Relaxed surfaces of K2Cu2ThS4 (C2/m)

Miller indices refer to the conventional cell with roughly a = 14.7 Å, b = 4.1 Å, c = 7.6 Å, beta = 110.0°. A slab's termination, or an adsorbate's site, needn't be the most stable one. Unless it was free, the lattice is the bulk crystal's, which may come from another functional.

A (001) slab (4 Cu, 4 K, 8 S and 2 Th atoms), relaxed in r2SCAN:
18
Lattice="4.0118 0 0 2.0059 7.2681 0 0 0 28.9747" pbc="T T F"
K 2.006 6.767 8.127
S 2.006 1.633 9.185
S 4.012 5.172 9.762
Cu 2.006 0.005 10.889
Th 4.012 2.644 10.861
Cu 2.006 5.315 11.105
S 4.012 0.179 12.186
S 2.006 3.553 12.606
K 4.012 5.759 14.032
K 4.012 2.115 14.943
S 2.006 4.322 16.369
S 2.006 0.427 16.789
Cu 2.006 2.56 17.87
Cu 4.012 0.601 18.086
Th 4.012 5.231 18.114
S 4.012 2.702 19.213
S 2.006 6.242 19.79
K 2.006 1.107 20.848

A (20-1) slab (6 Cu, 6 K, 12 S and 3 Th atoms), relaxed in r2SCAN:
27
Lattice="4.0118 0 0 2.0059 8.5245 0 0 0 32.3842" pbc="T T F"
K 4.012 3.532 8.31
Cu 4.012 7.016 8.275
S 2.006 0.821 8.363
S 2.006 6.02 8.669
Th 2.006 8.522 10.109
S 4.012 2.396 11.504
K 2.006 4.854 11.852
S 4.012 7.624 11.85
Cu 2.006 1.381 12.391
Cu 4.012 2.579 13.9
K 2.006 7.632 14.427
S 4.012 4.858 14.459
S 2.006 1.566 14.772
Th 2.006 3.959 16.192
S 2.006 6.352 17.612
S 4.012 3.06 17.926
K 2.006 0.286 17.957
Cu 4.012 5.339 18.485
Cu 2.006 6.537 19.993
S 4.012 0.294 20.534
K 2.006 3.064 20.532
S 4.012 5.522 20.88
Th 4.012 7.92 22.275
S 2.006 1.897 23.715
S 2.006 7.096 24.021
Cu 4.012 0.902 24.109
K 4.012 4.386 24.075
